Relaxed structures: SrBiO3

The outermost plane of O on both faces of a (11-20) film of SrBiO3 was replaced by S or Se. The film has 40 atoms in its cell. They relaxed, at the in-plane lattice that an earlier step gave it.

A (11-20) film of SrBiO3, about 12 Å thick (on the ordered crystal's own axes), relaxed in PBEsol:
40
Lattice="5.9959 0 0 -0.1862 8.5431 0 0 0 24.8351" pbc="T T F"
O 0.669 0.068 7.022
O 4.479 4.077 6.973
O 2.884 6.416 7.65
Sr 5.467 6.475 7.634
Bi 2.588 0.069 7.753
Sr 5.867 2.236 7.919
Bi 2.83 4.362 8.094
O 2.434 2.309 8.379
O 0.807 4.577 8.532
O 4.567 7.892 9.407
O 1.682 8.49 9.771
O 3.703 4.523 9.982
O 5.571 2.046 10.355
Bi 5.994 0.003 10.904
Sr 2.947 2.046 10.922
Bi 5.848 4.302 10.878
Sr 2.849 6.673 10.928
O 0.165 6.508 11.447
O 4.205 0.172 12.115
O 1.627 3.651 12.363
O 1.278 0.621 12.472
O 4.696 4.1 12.72
O 2.554 6.307 13.388
Sr -0.042 2.226 13.913
Bi 2.907 4.269 13.931
Sr -0.13 6.142 13.907
Bi 2.866 8.513 13.958
O 3.329 2.225 14.481
O 5.011 8.292 14.853
O 1.037 4.324 15.064
O 4.147 4.923 15.428
O 1.912 8.238 16.303
O 0.471 1.963 16.456
Bi -0.111 8.453 16.741
Sr 3.034 2.036 16.916
Bi 0.317 4.202 17.082
Sr 3.247 6.34 17.201
O 5.83 6.398 17.186
O 2.236 4.204 17.813
O 4.422 0.194 17.862

A (11-20) film of SrBiO3, about 12 Å thick (on the ordered crystal's own axes), relaxed in r2SCAN:
40
Lattice="5.9959 0 0 -0.1862 8.5431 0 0 0 24.8351" pbc="T T F"
O 4.404 4.081 6.91
O 0.659 0.073 6.991
Sr 5.44 6.475 7.605
Bi 2.567 0.08 7.723
O 2.841 6.416 7.705
Sr 5.799 2.221 7.9
Bi 2.789 4.354 8.064
O 2.439 2.304 8.373
O 0.776 4.544 8.442
O 4.578 7.936 9.409
O 1.658 8.482 9.737
O 3.7 4.505 9.935
O 5.592 2.047 10.382
Bi 0.006 0.007 10.904
Sr 2.943 2.052 10.918
Bi 5.832 4.302 10.882
Sr 2.858 6.667 10.901
O 0.126 6.519 11.448
O 4.224 0.18 12.143
O 1.621 3.672 12.376
O 1.284 0.6 12.459
O 4.677 4.091 12.692
O 2.592 6.296 13.387
Sr -0.038 2.219 13.917
Bi 2.899 4.265 13.931
Sr 5.856 6.147 13.935
Bi 2.883 8.513 13.953
O 3.309 2.224 14.453
O 5.015 8.309 14.9
O 1.061 4.333 15.099
O 4.137 4.879 15.426
O 1.943 8.271 16.393
O 0.466 1.967 16.462
Bi -0.07 8.461 16.771
Sr 3.102 2.051 16.935
Bi 0.338 4.192 17.112
O -0.122 6.398 17.13
Sr 3.274 6.34 17.23
O 2.246 4.198 17.844
O 4.496 0.191 17.925

A (11-20) film of SrBiO3, about 12 Å thick (on the ordered crystal's own axes), with S for the outermost O, relaxed in PBEsol:
40
Lattice="5.9959 0 0 -0.1862 8.5431 0 0 0 23.8871" pbc="T T F"
S 0.659 0.064 5.81
S 4.197 3.947 5.751
Sr 5.376 6.4 7.24
Bi 2.685 0.085 7.28
Sr 5.797 2.129 7.627
Bi 2.677 4.301 7.604
O 2.839 6.414 7.611
O 0.658 4.491 8.013
O 2.325 2.265 8.057
O 4.666 8.126 8.84
O 1.652 8.512 9.282
O 3.722 4.424 9.429
O 5.569 2.075 10.09
Sr 2.863 6.649 10.347
Bi 5.851 4.31 10.436
Bi 0.026 0.005 10.476
Sr 2.956 2.019 10.487
O 0.177 6.524 10.958
O 4.191 0.049 11.609
O 1.613 3.664 11.835
O 1.292 0.608 12.052
O 4.71 4.223 12.278
O 2.542 6.291 12.929
Sr 5.945 2.253 13.4
Bi 2.879 4.267 13.411
Sr 5.851 6.165 13.54
Bi 2.864 8.505 13.451
O 3.331 2.196 13.797
O 4.993 8.39 14.458
O 1.067 4.302 14.605
O 4.048 4.689 15.047
O 0.58 2.007 15.83
O 2.061 8.324 15.874
Sr 3.103 2.142 16.26
O -0.12 6.4 16.277
Bi 0.042 8.514 16.283
Bi 0.22 4.187 16.607
Sr 3.339 6.415 16.647
S 4.704 0.325 18.136
S 2.246 4.208 18.077

A (11-20) film of SrBiO3, about 12 Å thick (on the ordered crystal's own axes), with S for the outermost O, relaxed in r2SCAN:
40
Lattice="5.9959 0 0 -0.1862 8.5431 0 0 0 23.8871" pbc="T T F"
S 4.135 3.961 5.678
S 0.648 0.076 5.774
Sr 5.357 6.399 7.21
Bi 2.663 0.087 7.251
Sr 5.752 2.144 7.592
Bi 2.655 4.302 7.559
O 2.794 6.41 7.594
O 0.65 4.476 7.945
O 2.341 2.269 8.026
O 4.65 8.106 8.875
O 1.627 8.501 9.252
O 3.734 4.417 9.366
O 5.598 2.068 10.083
Sr 2.884 6.645 10.329
Bi 5.849 4.309 10.438
Bi 0.03 0.006 10.472
Sr 2.956 2.035 10.475
O 0.132 6.532 10.973
O 4.217 0.089 11.65
O 1.608 3.684 11.85
O 1.297 0.588 12.038
O 4.684 4.183 12.238
O 2.587 6.282 12.914
Sr 5.945 2.237 13.412
Bi 2.875 4.266 13.415
Bi 2.866 8.506 13.449
Sr 5.83 6.169 13.558
O 3.302 2.203 13.804
O 4.981 8.397 14.522
O 1.092 4.314 14.635
O 4.064 4.709 15.012
O 0.563 2.002 15.861
O 2.068 8.339 15.942
Sr 3.148 2.127 16.295
O -0.075 6.405 16.293
Bi 0.064 8.513 16.328
Bi 0.242 4.184 16.636
Sr 3.358 6.416 16.677
S 2.257 4.196 18.113
S 4.766 0.311 18.209

A (11-20) film of SrBiO3, about 12 Å thick (on the ordered crystal's own axes), with Se for the outermost O, relaxed in PBEsol:
40
Lattice="5.9959 0 0 -0.1862 8.5431 0 0 0 23.8871" pbc="T T F"
Se 0.651 0.073 5.618
Se 4.191 3.903 5.58
Bi 2.711 0.088 7.273
Sr 5.385 6.401 7.278
Bi 2.671 4.295 7.59
O 2.851 6.417 7.64
Sr 5.81 2.103 7.674
O 0.659 4.488 8.046
O 2.323 2.259 8.073
O 4.694 8.199 8.801
O 1.649 8.514 9.273
O 3.729 4.418 9.413
O 5.567 2.082 10.141
Sr 2.838 6.633 10.343
Bi 5.847 4.312 10.44
Bi 0.026 0.005 10.48
Sr 2.954 2.009 10.491
O 0.194 6.525 10.933
O 4.184 0.005 11.589
O 1.617 3.675 11.823
O 1.288 0.597 12.064
O 4.717 4.267 12.298
O 2.524 6.29 12.954
Sr -0.049 2.262 13.396
Bi 2.878 4.266 13.407
Bi 2.868 8.503 13.447
Sr -0.119 6.181 13.544
O 3.334 2.189 13.746
O 4.985 8.397 14.474
O 1.07 4.301 14.614
O 4.021 4.616 15.086
O 0.582 2.012 15.814
O 2.059 8.327 15.841
Sr 3.091 2.169 16.213
O -0.132 6.397 16.247
Bi 0.048 8.52 16.297
Bi 0.194 4.183 16.614
Sr 3.33 6.414 16.609
Se 4.71 0.368 18.308
Se 2.254 4.198 18.269

A (11-20) film of SrBiO3, about 12 Å thick (on the ordered crystal's own axes), with Se for the outermost O, relaxed in r2SCAN:
40
Lattice="5.9959 0 0 -0.1862 8.5431 0 0 0 23.8871" pbc="T T F"
Se 4.128 3.929 5.502
Se 0.634 0.077 5.581
Bi 2.683 0.085 7.24
Sr 5.364 6.397 7.253
Bi 2.649 4.296 7.541
Sr 5.767 2.123 7.629
O 2.799 6.412 7.615
O 2.34 2.263 8.034
O 0.652 4.47 7.976
O 4.66 8.149 8.858
O 1.617 8.502 9.242
O 3.742 4.412 9.345
O 5.597 2.073 10.118
Sr 2.868 6.637 10.323
Bi 5.848 4.309 10.44
Bi 0.03 0.006 10.478
Sr 2.955 2.027 10.473
O 0.147 6.533 10.956
O 4.213 0.059 11.638
O 1.611 3.69 11.84
O 1.294 0.582 12.047
O 4.688 4.213 12.249
O 2.571 6.282 12.931
Sr 5.946 2.244 13.414
Bi 2.875 4.266 13.409
Bi 2.867 8.506 13.447
Sr 5.846 6.177 13.564
O 3.304 2.199 13.769
O 4.973 8.402 14.542
O 1.101 4.312 14.645
O 4.055 4.665 15.029
O 0.565 2.009 15.853
O 2.067 8.345 15.911
Sr 3.134 2.148 16.258
O -0.08 6.403 16.272
Bi 0.07 8.519 16.346
Bi 0.222 4.186 16.647
Sr 3.35 6.418 16.635
Se 2.271 4.194 18.306
Se 4.773 0.342 18.385
